Relaxed structures from a DFT study of a C vacancy near the interface of SiO2 on 4H-SiC(11-20)

They can include metastable forms and reference structures, such as a clean host or a free molecule. Learned potentials proposed many of the starting structures, and made any amorphous part.

A periodic cell (C79H4O57Si106, charge -3, net moment 1 μB), relaxed in r2SCAN:
246
Lattice="10.6618 0 0 0 10.0772 0 0.455 0.5969 26.1351" pbc="T T T"
C 8.117 2.095 0.522
Si 2.812 0.133 0.644
C 2.838 2.058 0.592
C 4.55 7.045 0.65
C 6.409 9.518 0.594
Si 8.122 0.185 0.722
Si 4.584 5.169 0.735
C 10.061 7.201 0.747
Si 6.327 7.633 0.695
Si 1.039 2.614 0.793
Si 6.338 2.698 0.789
C 0.945 4.509 0.786
C 6.349 4.572 0.828
Si 9.933 5.332 0.806
C 1.093 9.491 0.752
Si 1.188 7.647 0.912
Si 0.146 0.145 2.239
Si 5.456 0.074 2.163
Si 3.716 2.641 2.204
Si 9.038 2.706 2.155
C 3.697 4.527 2.245
C 7.288 7.085 2.219
C 3.669 9.6 2.201
C 9.023 9.639 2.235
C 0.137 2.029 2.27
C 5.477 2.001 2.265
C 9.042 4.595 2.278
Si 1.926 5.148 2.306
Si 7.263 5.208 2.323
Si 3.772 7.712 2.263
Si 9.055 7.75 2.253
C 2.003 7.015 2.386
C 2.808 2.038 3.749
C 8.15 2.069 3.727
Si 6.38 7.732 3.75
C 6.375 9.614 3.749
Si 2.809 0.145 3.755
Si 8.138 0.174 3.789
Si 1.028 2.656 3.812
Si 6.362 2.658 3.792
C 1.03 4.539 3.825
C 6.363 4.553 3.819
Si 4.589 5.183 3.797
Si 9.924 5.193 3.823
C 4.622 7.073 3.789
C 9.929 7.094 3.795
C 1.036 9.583 3.781
Si 1.055 7.696 3.857
Si 0.152 0.129 5.344
Si 5.486 0.154 5.305
C 0.141 2.027 5.332
C 5.475 2.047 5.323
Si 3.695 2.664 5.308
Si 9.032 2.672 5.308
C 3.699 4.551 5.323
C 9.031 4.561 5.34
Si 7.255 5.199 5.346
C 7.27 7.094 5.308
Si 3.715 7.704 5.323
Si 9.046 7.712 5.347
C 3.704 9.597 5.301
C 9.032 9.601 5.318
Si 1.926 5.184 5.357
C 1.937 7.077 5.38
C 2.804 2.041 6.837
C 8.134 2.044 6.843
C 4.612 7.091 6.84
C 6.366 9.601 6.85
Si 1.023 2.656 6.879
Si 6.36 2.675 6.865
C 1.031 4.544 6.87
C 6.364 4.565 6.869
Si 4.588 5.199 6.863
Si 9.927 5.192 6.881
C 9.942 7.084 6.88
Si 6.387 7.714 6.857
C 1.042 9.582 6.882
Si 2.811 10.22 6.859
Si 8.147 10.223 6.866
Si 1.064 7.691 6.961
C 10.786 2.008 8.399
C 5.464 2.054 8.395
Si 3.686 2.681 8.379
Si 9.028 2.67 8.392
C 3.699 4.559 8.386
C 9.023 4.557 8.394
Si 1.916 5.199 8.414
Si 7.261 5.209 8.4
C 7.301 7.099 8.386
Si 3.694 7.7 8.383
C 3.692 9.601 8.391
C 9.034 9.593 8.408
Si 5.463 10.233 8.39
C 1.955 7.06 8.479
Si 9.1 7.702 8.455
Si 0.165 10.181 8.456
C 2.786 2.064 9.892
C 8.117 2.066 9.928
Si 0.997 2.655 9.932
Si 6.346 2.699 9.934
C 0.986 4.487 9.883
C 6.359 4.582 9.929
Si 4.583 5.225 9.915
Si 9.918 5.213 9.929
C 4.658 7.104 9.858
Si 6.388 7.734 9.9
C 6.354 9.629 9.928
Si 2.779 10.249 9.929
Si 8.132 10.245 9.93
C 9.972 7.075 10.001
C 1.041 9.608 10.01
Si 1.35 7.556 10.488
Si 3.627 7.797 11.275
Si 3.648 2.713 11.412
C 3.664 4.584 11.431
Si 1.852 5.255 11.36
C 7.256 7.125 11.448
C 5.441 2.105 11.477
C 10.744 2.102 11.513
Si 8.988 2.711 11.466
C 9.007 4.588 11.465
Si 7.24 5.232 11.457
Si 9.041 7.734 11.462
C 8.997 9.634 11.474
C 3.703 9.689 11.46
Si 5.441 10.294 11.454
Si 10.777 10.282 11.483
C 4.564 7.076 12.825
C 2.703 2.08 12.898
Si 0.943 7.85 12.873
Si 6.317 7.77 12.915
C 8.056 2.076 13.008
Si 6.303 2.728 13.028
Si 0.982 2.771 13.042
C 6.333 4.612 13.017
C 1.034 4.661 13.017
Si 4.54 5.204 12.957
Si 9.911 5.277 12.967
C 6.285 9.662 12.992
Si 2.728 10.277 12.966
Si 8.064 10.251 12.991
C 9.85 7.147 13.059
C 0.944 9.723 13.069
Si 3.784 7.72 14.315
Si 3.522 2.641 14.411
Si 8.937 2.777 14.448
C 2.003 7.26 14.431
C 3.68 9.561 14.448
C 8.982 4.655 14.488
Si 7.23 5.347 14.488
Si 1.926 5.386 14.529
C 7.178 7.205 14.5
Si 8.943 7.75 14.543
C 8.941 9.606 14.5
Si 10.653 10.279 14.544
C 5.31 2.078 14.552
C 10.681 2.095 14.607
C 3.671 4.547 14.568
Si 5.403 10.256 14.557
H 8.43 9.993 15.387
H 2.836 2.131 15.616
O 4.664 7.297 15.691
O 0.909 5.14 15.793
O 3 9.515 15.767
O 6.118 9.502 15.848
O 5.425 2.74 15.87
O 6.378 5.055 15.864
Si 9.963 5.376 15.902
O 9.605 6.976 15.897
Si 6.197 7.851 15.94
Si 1.726 8.438 15.883
O 0.508 9.51 15.907
O 8.415 2.397 15.99
O 0.31 2.509 16.021
Si 4.929 4.33 15.954
Si 9.652 2.879 16.945
O 9.576 4.496 17.235
O 1.657 7.617 17.286
O 4.312 4.633 17.421
O 6.832 7.516 17.421
O 9.646 2.139 18.357
Si 1.722 7.781 18.877
Si 7.113 8.14 18.89
Si 4.537 4.267 18.96
O 8.578 8.858 18.962
O 3.303 8.016 19.188
O 5.835 9.109 19.17
O 4.005 2.788 19.266
O 6.106 4.308 19.335
O 0.614 8.895 19.313
O 3.626 10.414 19.612
O 1.397 6.458 19.774
Si 4.37 9.027 19.844
Si 9.291 2.118 19.919
O 3.735 5.282 19.909
Si 9.822 9.191 19.971
O 7.139 7.091 20.118
Si 3.285 1.747 20.237
O 7.739 2.445 20.191
O 1.699 2.03 20.253
O 9.678 0.65 20.423
Si 6.849 3.706 20.643
O 10.137 3.191 20.779
Si 2.443 5.707 20.77
Si 0.972 2.991 21.331
O 7.716 4.887 21.304
O 1.699 4.429 21.404
O 9.743 8.395 21.369
O 4.553 8.658 21.406
Si 7.143 6.37 21.567
O 5.766 3.29 21.744
O 3.732 1.768 21.786
O 2.985 6.629 21.991
O 5.625 6.368 22.142
Si 4.377 7.376 22.383
Si 5.008 2.21 22.661
O 8.086 7.03 22.695
O 1.029 2.299 22.798
Si 9 8.358 22.805
O 5.957 0.951 22.926
O 8.033 9.612 23.08
Si 7.234 0.686 23.899
O 8.125 2.046 23.898
O 4.38 7.884 23.902
O 4.536 2.868 24.038
O 10.128 8.258 23.962
O 10.07 3.778 24.06
Si 0.881 3.128 24.188
O 2.254 4.004 24.338
O 7.616 4.563 24.436
Si 8.668 3.308 24.769
Si 3.659 3.638 25.149
O 6.509 10.493 25.333
Si 3.964 8.325 25.401
Si 10.307 8.951 25.421
O 4.345 5.067 25.53
Si 7.773 5.786 25.533
O 7.446 7.399 25.472
O 0.971 9.926 25.516
O 3.88 9.965 25.485
O 9.153 10.091 25.522
O 0.782 2.436 25.644
H 6.032 2.88 25.743
O 9.387 5.631 25.698
O 2.472 7.717 25.71
H 1.929 5.505 26.054

A periodic cell (C79H4O57Si106, charge -4), relaxed in r2SCAN:
246
Lattice="10.6618 0 0 0 10.0772 0 0.455 0.5969 26.1351" pbc="T T T"
C 8.107 2.111 0.507
Si 2.805 0.15 0.635
C 2.832 2.075 0.585
C 4.534 7.058 0.646
C 6.382 9.542 0.58
Si 8.102 0.2 0.709
Si 4.575 5.186 0.73
C 10.046 7.221 0.732
Si 6.303 7.662 0.69
C 1.083 9.512 0.724
Si 1.036 2.633 0.785
Si 6.327 2.713 0.782
C 0.934 4.526 0.766
C 6.339 4.587 0.819
Si 9.921 5.352 0.794
Si 1.177 7.666 0.883
Si 5.442 0.08 2.144
Si 9.032 2.724 2.139
Si 0.141 0.166 2.208
Si 3.708 2.657 2.197
C 3.685 4.542 2.235
C 7.27 7.103 2.201
Si 9.032 7.771 2.236
C 3.66 9.611 2.185
C 9.01 9.659 2.214
C 0.13 2.046 2.255
C 5.47 2.014 2.257
C 9.033 4.61 2.262
Si 1.914 5.166 2.287
Si 7.254 5.228 2.312
Si 3.759 7.732 2.253
C 1.984 7.031 2.353
Si 2.795 0.159 3.73
C 2.804 2.052 3.744
C 8.144 2.087 3.712
Si 6.355 7.758 3.724
C 1.018 9.602 3.749
C 6.357 9.636 3.742
Si 8.116 0.193 3.776
Si 1.024 2.674 3.792
Si 6.355 2.673 3.782
C 1.019 4.556 3.809
C 6.353 4.569 3.807
Si 4.578 5.203 3.786
Si 9.911 5.212 3.805
C 4.6 7.089 3.777
C 9.903 7.111 3.771
Si 1.029 7.72 3.813
Si 0.132 0.149 5.303
Si 5.476 0.17 5.294
C 0.134 2.05 5.315
C 5.47 2.062 5.317
Si 3.692 2.677 5.3
Si 9.023 2.69 5.291
C 3.694 4.565 5.317
C 9.021 4.578 5.327
Si 1.921 5.207 5.332
Si 7.242 5.215 5.334
C 1.916 7.096 5.316
C 7.239 7.11 5.293
Si 3.694 7.722 5.303
Si 9.013 7.736 5.31
C 3.687 9.612 5.289
C 9.013 9.621 5.297
Si 8.116 0.163 6.836
C 2.798 2.051 6.832
C 8.131 2.062 6.835
C 4.585 7.097 6.829
C 9.9 7.104 6.845
Si 1.017 7.731 6.835
Si 6.358 7.722 6.849
C 1.015 9.619 6.844
C 6.343 9.607 6.843
Si 2.799 10.232 6.847
Si 1.023 2.687 6.856
Si 6.353 2.681 6.859
C 1.03 4.573 6.858
C 6.363 4.571 6.868
Si 4.584 5.206 6.859
Si 9.918 5.212 6.861
C 1.913 7.101 8.315
Si 10.779 0.193 8.381
C 5.464 2.044 8.394
C 10.789 2.083 8.39
Si 3.684 2.676 8.377
Si 9.021 2.694 8.384
C 3.696 4.556 8.384
C 9.039 4.583 8.398
Si 1.925 5.218 8.396
Si 7.256 5.206 8.405
C 7.245 7.096 8.398
Si 3.693 7.699 8.388
Si 9.038 7.725 8.403
C 3.673 9.597 8.386
C 9.005 9.616 8.381
Si 5.446 10.216 8.389
C 2.797 2.05 9.9
C 8.128 2.05 9.924
Si 1.034 2.7 9.947
Si 6.346 2.659 9.945
C 6.377 4.55 9.935
C 1.065 4.581 9.946
Si 4.59 5.193 9.933
Si 9.963 5.22 9.927
C 4.513 7.051 9.922
C 9.989 7.111 9.934
Si 6.288 7.694 9.935
Si 1.164 7.798 9.912
C 6.327 9.586 9.931
C 0.983 9.687 9.901
Si 2.777 10.232 9.928
Si 8.109 10.225 9.924
Si 3.695 2.624 11.436
C 7.283 7.087 11.442
Si 3.042 7.52 11.424
C 5.46 1.994 11.485
C 10.785 2.09 11.517
Si 9.016 2.687 11.457
C 3.78 4.451 11.466
C 9.058 4.576 11.455
Si 2.078 5.229 11.468
Si 7.271 5.194 11.458
Si 9.08 7.726 11.451
C 3.596 9.562 11.463
C 9.008 9.613 11.46
Si 5.377 10.166 11.458
Si 10.788 10.261 11.479
C 2.744 2.023 12.931
Si 10.003 5.239 12.949
C 4.59 6.981 12.912
Si 6.316 7.696 12.925
C 8.093 2.028 12.998
Si 6.333 2.656 13.026
C 6.398 4.541 13.023
Si 4.61 5.144 12.995
C 10.032 7.118 12.978
Si 1.222 7.808 13.011
C 6.29 9.591 12.993
Si 2.757 10.219 12.988
Si 8.073 10.2 12.981
Si 1.039 2.734 13.065
C 1.123 4.63 13.055
C 0.976 9.678 13.062
Si 3.568 2.578 14.441
Si 8.979 2.733 14.431
Si 3.859 7.646 14.402
C 9.06 4.612 14.468
Si 7.302 5.291 14.479
C 7.281 7.147 14.48
Si 9.054 7.694 14.486
C 3.715 9.501 14.497
C 8.986 9.549 14.475
Si 10.688 10.233 14.536
C 5.357 2.018 14.567
C 10.716 2.046 14.613
C 3.73 4.474 14.601
Si 2.002 5.332 14.609
C 2.08 7.202 14.637
Si 5.44 10.196 14.568
H 8.466 9.891 15.376
H 2.885 2.061 15.646
O 0.968 5.032 15.849
O 9.712 6.924 15.847
O 4.778 7.267 15.776
O 3.058 9.494 15.838
O 6.213 9.463 15.842
O 5.492 2.681 15.887
O 6.455 4.997 15.861
Si 10.027 5.315 15.897
Si 6.317 7.812 15.941
O 0.554 9.486 15.905
O 0.323 2.44 16.039
O 8.432 2.363 15.968
Si 5.003 4.274 15.959
Si 1.783 8.421 15.977
Si 9.657 2.832 16.94
O 9.588 4.45 17.228
O 4.379 4.608 17.417
O 6.969 7.498 17.424
O 1.636 7.645 17.396
O 9.621 2.096 18.358
Si 7.184 8.132 18.895
Si 4.563 4.29 18.966
Si 1.735 7.825 18.972
O 8.626 8.893 18.986
O 5.877 9.068 19.157
O 4.006 2.828 19.299
O 3.318 8.046 19.255
O 6.128 4.332 19.357
O 0.661 8.97 19.403
O 3.732 10.445 19.624
Si 9.298 2.132 19.928
O 3.748 5.334 19.873
O 1.396 6.502 19.861
Si 4.428 9.035 19.865
Si 9.847 9.231 20.018
O 7.213 7.088 20.128
O 7.749 2.458 20.214
Si 3.311 1.755 20.251
O 1.716 1.995 20.253
O 9.683 0.683 20.485
O 10.174 3.223 20.733
Si 6.861 3.721 20.665
Si 2.478 5.717 20.787
Si 0.996 2.985 21.314
O 7.749 4.884 21.325
O 1.761 4.406 21.382
O 9.755 8.396 21.386
O 4.613 8.666 21.426
Si 7.182 6.371 21.577
O 5.754 3.324 21.746
O 3.728 1.788 21.805
O 3.033 6.621 22.012
O 5.659 6.368 22.133
Si 4.42 7.38 22.397
Si 5.015 2.231 22.668
O 8.106 7.031 22.714
O 1.015 2.309 22.787
Si 9.004 8.368 22.817
O 5.983 0.981 22.882
O 8.038 9.626 23.053
Si 7.248 0.709 23.875
O 8.142 2.07 23.868
O 4.413 7.889 23.909
O 4.548 2.879 24.046
O 10.072 3.802 24.05
O 10.129 8.266 23.965
Si 0.879 3.143 24.179
O 2.26 4.008 24.316
O 7.61 4.58 24.424
Si 8.667 3.329 24.761
Si 3.659 3.652 25.149
O 6.506 10.523 25.291
Si 3.96 8.341 25.399
Si 10.293 8.973 25.418
O 4.337 5.088 25.518
Si 7.759 5.805 25.526
O 7.424 7.415 25.46
O 0.961 9.938 25.48
O 3.87 9.979 25.465
O 9.134 10.109 25.502
O 0.78 2.452 25.632
H 6.022 2.903 25.735
O 9.374 5.65 25.685
O 2.462 7.733 25.679
H 1.92 5.524 26.037

A periodic cell (C79H4O57Si106, charge -3, net moment 1 μB), relaxed in r2SCAN:
246
Lattice="10.6618 0 0 0 10.0772 0 0.455 0.5969 26.1351" pbc="T T T"
C 8.107 2.111 0.519
Si 2.806 0.15 0.642
C 2.83 2.074 0.589
C 6.402 9.532 0.596
Si 8.113 0.202 0.72
Si 4.575 5.184 0.733
C 4.543 7.061 0.654
C 10.053 7.218 0.744
Si 6.32 7.646 0.692
C 1.087 9.509 0.749
Si 1.029 2.629 0.784
Si 6.329 2.714 0.786
C 0.936 4.524 0.778
C 6.34 4.588 0.824
Si 9.923 5.349 0.799
Si 1.182 7.664 0.901
Si 9.028 2.723 2.148
Si 5.446 0.093 2.161
Si 0.137 0.163 2.23
Si 3.706 2.657 2.201
C 3.687 4.543 2.243
C 7.277 7.101 2.217
Si 9.043 7.766 2.246
C 3.662 9.614 2.199
C 9.014 9.655 2.229
C 0.127 2.046 2.262
C 5.467 2.017 2.262
C 9.032 4.611 2.271
Si 1.916 5.163 2.297
Si 7.253 5.223 2.319
Si 3.759 7.726 2.264
C 1.993 7.03 2.375
C 2.799 2.053 3.748
C 8.14 2.084 3.72
Si 6.366 7.747 3.748
C 6.363 9.628 3.745
Si 2.799 0.16 3.751
Si 8.125 0.191 3.781
Si 1.018 2.672 3.804
Si 6.352 2.673 3.789
C 1.019 4.554 3.816
C 6.352 4.568 3.815
Si 4.578 5.198 3.796
Si 9.912 5.209 3.815
C 4.607 7.088 3.791
C 9.914 7.109 3.785
Si 1.04 7.713 3.838
C 1.024 9.599 3.769
Si 0.138 0.149 5.327
Si 5.474 0.168 5.302
C 0.131 2.045 5.324
C 5.465 2.061 5.321
Si 3.687 2.678 5.308
Si 9.021 2.687 5.301
C 3.689 4.566 5.323
C 9.019 4.575 5.331
Si 1.916 5.199 5.346
Si 7.242 5.212 5.343
C 7.248 7.107 5.307
Si 3.698 7.719 5.326
Si 9.023 7.729 5.329
C 3.692 9.611 5.299
C 9.018 9.617 5.307
C 1.921 7.092 5.354
C 2.798 2.054 6.84
C 8.126 2.059 6.837
C 6.351 9.614 6.845
Si 2.803 0.157 6.858
Si 8.129 0.162 6.853
Si 1.017 2.673 6.872
Si 6.351 2.686 6.865
C 1.022 4.561 6.861
C 6.353 4.575 6.867
Si 4.577 5.209 6.868
Si 9.914 5.205 6.87
C 4.583 7.102 6.855
C 9.912 7.099 6.858
Si 1.032 7.715 6.902
Si 6.357 7.726 6.858
C 1.028 9.602 6.861
C 10.784 2.037 8.396
C 5.463 2.063 8.399
Si 3.683 2.688 8.388
Si 9.021 2.683 8.387
C 3.693 4.572 8.393
C 9.016 4.571 8.386
Si 1.91 5.201 8.406
Si 7.247 5.216 8.402
C 1.919 7.084 8.411
C 7.248 7.107 8.391
Si 3.683 7.715 8.415
Si 9.04 7.72 8.413
C 3.685 9.61 8.393
C 9.018 9.609 8.389
Si 5.458 10.24 8.396
Si 10.805 10.217 8.421
C 2.791 2.063 9.905
C 8.125 2.069 9.926
Si 1.013 2.679 9.941
Si 6.35 2.701 9.944
C 1.008 4.523 9.899
C 6.363 4.588 9.935
Si 4.577 5.232 9.941
Si 9.926 5.21 9.914
C 4.569 7.111 9.94
C 9.938 7.092 9.926
Si 6.34 7.733 9.937
C 6.353 9.626 9.931
Si 2.79 10.243 9.94
Si 8.132 10.246 9.928
C 1.025 9.614 9.957
Si 1.152 7.627 10.126
Si 3.668 2.71 11.432
Si 1.904 5.325 11.386
C 7.291 7.122 11.449
C 5.458 2.09 11.485
C 10.777 2.095 11.514
Si 9.015 2.707 11.461
C 3.696 4.575 11.453
C 9.039 4.589 11.456
Si 7.266 5.228 11.462
Si 3.489 7.749 11.487
Si 9.082 7.738 11.456
C 9.021 9.632 11.461
C 3.698 9.665 11.47
Si 5.443 10.271 11.461
Si 10.804 10.269 11.485
C 2.743 2.074 12.921
C 4.648 7.062 12.908
Si 1.238 7.804 12.854
Si 6.373 7.759 12.94
C 8.091 2.067 13
Si 6.337 2.716 13.032
Si 1.029 2.769 13.05
C 6.38 4.598 13.022
C 1.089 4.657 13.03
Si 4.589 5.198 12.981
Si 9.978 5.273 12.952
C 10.006 7.143 12.989
C 1.009 9.689 13.041
C 6.317 9.653 12.996
Si 8.098 10.242 12.986
Si 2.773 10.271 12.988
Si 3.569 2.632 14.431
Si 8.983 2.765 14.434
Si 3.865 7.699 14.401
C 9.043 4.644 14.473
Si 7.295 5.337 14.486
C 7.289 7.195 14.495
Si 9.067 7.729 14.494
C 3.73 9.549 14.487
C 9.005 9.584 14.47
Si 10.712 10.252 14.517
C 5.358 2.07 14.565
C 10.722 2.072 14.598
C 3.725 4.531 14.584
Si 1.987 5.372 14.566
C 2.089 7.236 14.552
Si 5.455 10.249 14.574
H 8.502 9.942 15.374
H 2.885 2.12 15.636
O 0.97 5.076 15.818
O 4.781 7.304 15.757
O 3.059 9.513 15.815
O 6.216 9.506 15.845
O 5.482 2.734 15.881
O 6.44 5.049 15.863
Si 10.028 5.349 15.894
O 9.716 6.958 15.856
Si 6.319 7.856 15.949
Si 1.78 8.434 15.931
O 0.562 9.508 15.891
O 8.445 2.387 15.97
O 0.338 2.467 16.021
Si 4.99 4.326 15.96
Si 9.678 2.856 16.935
O 9.609 4.474 17.223
O 4.368 4.639 17.423
O 6.953 7.532 17.431
O 1.659 7.65 17.351
O 9.651 2.119 18.35
Si 1.745 7.814 18.934
Si 7.175 8.159 18.905
Si 4.568 4.283 18.965
O 8.621 8.909 18.992
O 3.331 8.023 19.231
O 5.87 9.1 19.168
O 4.055 2.796 19.271
O 6.131 4.344 19.36
O 0.66 8.947 19.377
O 3.67 10.427 19.625
O 1.407 6.491 19.824
Si 9.314 2.142 19.917
O 3.739 5.288 19.902
Si 4.411 9.038 19.858
Si 9.858 9.237 20.008
O 7.203 7.111 20.135
Si 3.315 1.763 20.235
O 1.731 2.056 20.239
O 7.762 2.464 20.196
O 9.712 0.693 20.468
O 10.169 3.234 20.743
Si 6.874 3.723 20.657
Si 2.468 5.723 20.787
Si 0.994 3.012 21.318
O 7.748 4.894 21.324
O 1.729 4.443 21.424
O 9.757 8.421 21.391
O 4.602 8.677 21.422
Si 7.181 6.38 21.577
O 3.739 1.794 21.79
O 5.79 3.302 21.756
O 3.027 6.639 22.004
O 5.66 6.382 22.145
Si 4.415 7.392 22.39
Si 5.016 2.228 22.666
O 8.116 7.031 22.716
O 1.022 2.314 22.785
Si 9.007 8.372 22.819
O 5.953 0.961 22.933
O 8.025 9.614 23.093
Si 7.23 0.695 23.903
O 8.12 2.055 23.899
O 4.407 7.897 23.912
O 4.54 2.888 24.041
O 10.137 8.275 23.971
O 10.063 3.79 24.054
Si 0.875 3.139 24.176
O 2.248 4.015 24.333
O 7.607 4.574 24.434
Si 8.662 3.32 24.765
Si 3.653 3.655 25.145
O 6.502 10.508 25.338
Si 3.963 8.342 25.4
Si 10.302 8.971 25.424
O 4.334 5.085 25.53
Si 7.764 5.8 25.527
O 7.437 7.414 25.471
O 0.967 9.945 25.513
O 3.876 9.981 25.485
O 9.146 10.109 25.521
O 0.775 2.449 25.635
H 6.023 2.895 25.742
O 9.378 5.648 25.691
O 2.469 7.736 25.699
H 1.919 5.521 26.046

A periodic cell (C79H4O57Si106, charge -3, net moment 1 μB), relaxed in r2SCAN:
246
Lattice="10.6618 0 0 0 10.0772 0 0.455 0.5969 26.1351" pbc="T T T"
C 8.101 2.115 0.515
Si 2.8 0.155 0.633
C 2.823 2.079 0.585
C 4.538 7.065 0.646
C 6.396 9.536 0.591
Si 8.107 0.207 0.715
Si 4.57 5.189 0.728
C 10.048 7.224 0.736
Si 6.314 7.65 0.687
C 1.081 9.515 0.738
Si 1.023 2.635 0.779
Si 6.323 2.719 0.782
C 0.93 4.529 0.771
C 6.334 4.592 0.82
Si 9.918 5.354 0.793
Si 1.177 7.669 0.885
Si 9.022 2.728 2.143
Si 5.44 0.096 2.156
Si 0.131 0.17 2.219
Si 3.701 2.661 2.196
C 3.682 4.547 2.237
C 7.273 7.105 2.21
Si 9.038 7.771 2.238
C 3.655 9.62 2.191
C 9.007 9.661 2.222
C 5.461 2.021 2.258
C 0.121 2.052 2.257
C 9.028 4.616 2.266
Si 1.912 5.169 2.289
Si 7.248 5.227 2.314
Si 3.756 7.731 2.252
C 1.989 7.035 2.355
Si 2.793 0.165 3.742
C 2.794 2.058 3.742
C 8.135 2.09 3.715
Si 6.36 7.75 3.739
C 6.357 9.632 3.739
Si 8.117 0.197 3.773
Si 1.014 2.68 3.797
Si 6.347 2.677 3.785
C 1.016 4.561 3.811
C 6.348 4.571 3.812
Si 4.575 5.202 3.79
Si 9.909 5.214 3.81
C 4.604 7.091 3.778
C 9.91 7.115 3.776
Si 1.035 7.72 3.812
C 1.017 9.607 3.755
Si 0.129 0.161 5.309
Si 5.467 0.168 5.296
C 0.126 2.057 5.317
C 5.461 2.062 5.317
Si 3.682 2.681 5.304
Si 9.016 2.693 5.296
C 3.688 4.569 5.318
C 9.018 4.58 5.329
Si 1.916 5.208 5.338
Si 7.24 5.214 5.341
C 1.918 7.101 5.319
C 7.244 7.109 5.298
Si 3.698 7.722 5.31
Si 9.014 7.735 5.317
C 3.684 9.613 5.289
C 9.01 9.624 5.298
Si 2.794 0.157 6.848
Si 8.115 0.166 6.845
C 2.791 2.054 6.833
C 8.125 2.065 6.836
C 4.588 7.099 6.832
C 9.904 7.107 6.847
Si 1.02 7.73 6.845
C 1.011 9.62 6.842
C 6.343 9.609 6.839
Si 1.017 2.691 6.862
Si 6.347 2.683 6.864
C 1.026 4.575 6.86
C 6.358 4.572 6.869
Si 4.581 5.206 6.865
Si 9.915 5.213 6.867
Si 6.36 7.72 6.854
C 1.915 7.1 8.318
Si 10.774 0.194 8.386
C 5.459 2.047 8.394
C 10.784 2.084 8.391
Si 3.679 2.679 8.382
Si 9.016 2.696 8.39
C 3.692 4.558 8.386
C 9.034 4.585 8.399
Si 1.923 5.219 8.402
Si 7.253 5.206 8.41
C 7.248 7.097 8.399
Si 3.692 7.698 8.395
Si 9.041 7.726 8.411
C 3.671 9.599 8.383
C 9.002 9.617 8.38
Si 5.443 10.223 8.392
C 2.792 2.052 9.9
C 8.124 2.052 9.925
Si 6.342 2.661 9.95
C 1.062 4.582 9.947
C 6.373 4.552 9.936
Si 4.587 5.194 9.939
Si 9.96 5.221 9.933
C 4.515 7.053 9.92
C 9.99 7.113 9.937
Si 6.288 7.694 9.941
Si 1.165 7.798 9.916
C 6.324 9.587 9.926
C 0.98 9.689 9.901
Si 2.773 10.236 9.933
Si 8.105 10.227 9.927
Si 1.03 2.701 9.953
Si 3.691 2.626 11.44
C 7.281 7.089 11.444
Si 3.04 7.521 11.438
C 5.456 1.996 11.485
C 10.781 2.093 11.518
Si 9.012 2.69 11.461
C 3.776 4.452 11.467
C 9.054 4.579 11.456
Si 2.074 5.23 11.474
Si 7.267 5.196 11.464
Si 9.077 7.728 11.456
C 3.593 9.564 11.462
C 9.005 9.615 11.458
Si 5.374 10.168 11.459
Si 10.784 10.265 11.483
C 2.741 2.025 12.932
C 4.579 6.985 12.909
Si 6.311 7.698 12.928
C 8.089 2.031 12.998
Si 6.329 2.659 13.029
C 6.394 4.544 13.024
Si 4.605 5.145 13
Si 10 5.242 12.954
C 10.031 7.121 12.979
Si 1.219 7.809 13.023
C 6.285 9.594 12.991
Si 2.753 10.222 12.989
Si 8.068 10.203 12.983
Si 1.036 2.737 13.069
C 1.12 4.632 13.056
C 0.971 9.68 13.06
Si 3.565 2.58 14.445
Si 8.976 2.736 14.434
Si 3.855 7.648 14.407
C 9.057 4.615 14.468
Si 7.299 5.293 14.482
C 7.276 7.149 14.479
Si 9.05 7.696 14.489
C 3.712 9.502 14.497
C 8.981 9.552 14.473
Si 10.684 10.236 14.538
C 5.355 2.02 14.569
C 10.713 2.049 14.613
C 3.726 4.476 14.605
Si 1.998 5.334 14.615
C 2.077 7.205 14.642
Si 5.436 10.198 14.572
H 8.46 9.895 15.373
H 2.881 2.058 15.647
O 9.707 6.926 15.847
O 4.776 7.268 15.775
O 3.053 9.499 15.835
O 6.212 9.463 15.84
O 5.489 2.682 15.887
O 0.963 5.034 15.851
O 6.452 4.998 15.862
Si 10.022 5.317 15.902
Si 6.315 7.813 15.947
O 0.55 9.489 15.903
O 0.32 2.444 16.035
O 8.429 2.362 15.966
Si 5.001 4.275 15.965
Si 1.779 8.425 15.984
Si 9.654 2.832 16.941
O 9.582 4.45 17.229
O 4.377 4.609 17.422
O 6.968 7.498 17.427
O 1.631 7.652 17.402
O 9.623 2.093 18.355
Si 7.182 8.131 18.9
Si 4.561 4.289 18.973
Si 1.732 7.824 18.98
O 8.624 8.891 18.989
O 5.875 9.067 19.157
O 4.016 2.822 19.303
O 3.317 8.04 19.259
O 6.125 4.338 19.369
O 0.659 8.967 19.416
O 3.724 10.44 19.631
Si 9.298 2.133 19.925
O 3.742 5.326 19.883
O 1.393 6.501 19.868
Si 4.426 9.032 19.864
Si 9.843 9.234 20.022
O 7.211 7.092 20.138
O 7.748 2.457 20.21
Si 3.309 1.755 20.251
O 1.716 2.004 20.251
O 9.681 0.686 20.489
O 10.171 3.226 20.732
Si 6.863 3.717 20.667
Si 2.473 5.717 20.794
Si 0.992 2.99 21.311
O 7.747 4.879 21.336
O 1.754 4.41 21.399
O 9.737 8.408 21.396
O 4.618 8.665 21.427
Si 7.183 6.367 21.583
O 3.72 1.788 21.81
O 5.768 3.301 21.757
O 3.033 6.621 22.02
O 5.662 6.366 22.149
Si 4.421 7.38 22.394
Si 5.004 2.226 22.673
O 8.109 7.02 22.729
O 1.009 2.309 22.786
Si 8.994 8.365 22.825
O 5.947 0.962 22.931
O 8.011 9.607 23.095
Si 7.223 0.696 23.901
O 8.115 2.056 23.894
O 4.415 7.898 23.91
O 4.537 2.889 24.048
O 10.13 8.276 23.97
O 10.056 3.794 24.05
Si 0.866 3.142 24.172
O 2.242 4.015 24.326
O 7.6 4.576 24.432
Si 8.654 3.322 24.76
Si 3.645 3.659 25.143
O 6.494 10.514 25.336
Si 3.961 8.347 25.393
Si 10.295 8.977 25.419
O 4.325 5.091 25.525
Si 7.759 5.803 25.522
O 7.432 7.418 25.467
O 0.96 9.95 25.503
O 3.872 9.987 25.477
O 9.139 10.114 25.515
O 0.767 2.454 25.632
H 6.016 2.899 25.739
O 9.373 5.651 25.686
O 2.463 7.743 25.683
H 1.913 5.526 26.039
